Relaxed crystal structures

LiBaF3 (P63/mmc), relaxed in r2SCAN:
{"group": "P6_3/mmc", "cell": {"a": 5.631, "c": 13.806}, "sites": [["Ba", "2b", 0, 0, 0.25], ["Ba", "4f", "1/3", "2/3", 0.0865], ["Li", "2a", 0, 0, 0], ["Li", "4f", "1/3", "2/3", 0.6606], ["F", "6h", 0.5025, 0.005, 0.25], ["F", "12k", 0.1666, 0.3332, 0.5829]]}

NaLi2Ba3F9 (P63/mmc), relaxed in r2SCAN:
{"group": "P6_3/mmc", "cell": {"a": 5.719, "c": 14.09}, "sites": [["Ba", "2b", 0, 0, 0.25], ["Ba", "4f", "1/3", "2/3", 0.0905], ["Na", "2a", 0, 0, 0], ["Li", "4f", "1/3", "2/3", 0.6627], ["F", "6h", 0.5004, 0.0008, 0.25], ["F", "12k", 0.173, 0.346, 0.5889]]}

Ba3HfTi2O9 (P63/mmc), relaxed in r2SCAN:
{"group": "P6_3/mmc", "cell": {"a": 5.814, "c": 14.225}, "sites": [["Ba", "2b", 0, 0, 0.25], ["Ba", "4f", "1/3", "2/3", 0.1021], ["Hf", "2a", 0, 0, 0], ["Ti", "4f", "1/3", "2/3", 0.6552], ["O", "6h", 0.5185, 0.037, 0.25], ["O", "12k", 0.1693, 0.3386, 0.5841]]}

CsLi2Ba2MgF9 (P63/mmc), relaxed in r2SCAN:
{"group": "P6_3/mmc", "cell": {"a": 5.782, "c": 14.103}, "sites": [["Cs", "2b", 0, 0, 0.25], ["Ba", "4f", "1/3", "2/3", 0.0995], ["Mg", "2a", 0, 0, 0], ["Li", "4f", "1/3", "2/3", 0.6626], ["F", "6h", 0.5056, 0.0112, 0.25], ["F", "12k", 0.1688, 0.3376, 0.5743]]}

CsLi2Ba2CaF9 (P63/mmc), relaxed in r2SCAN:
{"group": "P6_3/mmc", "cell": {"a": 5.966, "c": 14.238}, "sites": [["Cs", "2b", 0, 0, 0.25], ["Ba", "4f", "1/3", "2/3", 0.1036], ["Ca", "2a", 0, 0, 0], ["Li", "4f", "1/3", "2/3", 0.6616], ["F", "6h", 0.5021, 0.0042, 0.25], ["F", "12k", 0.1804, 0.3608, 0.5799]]}
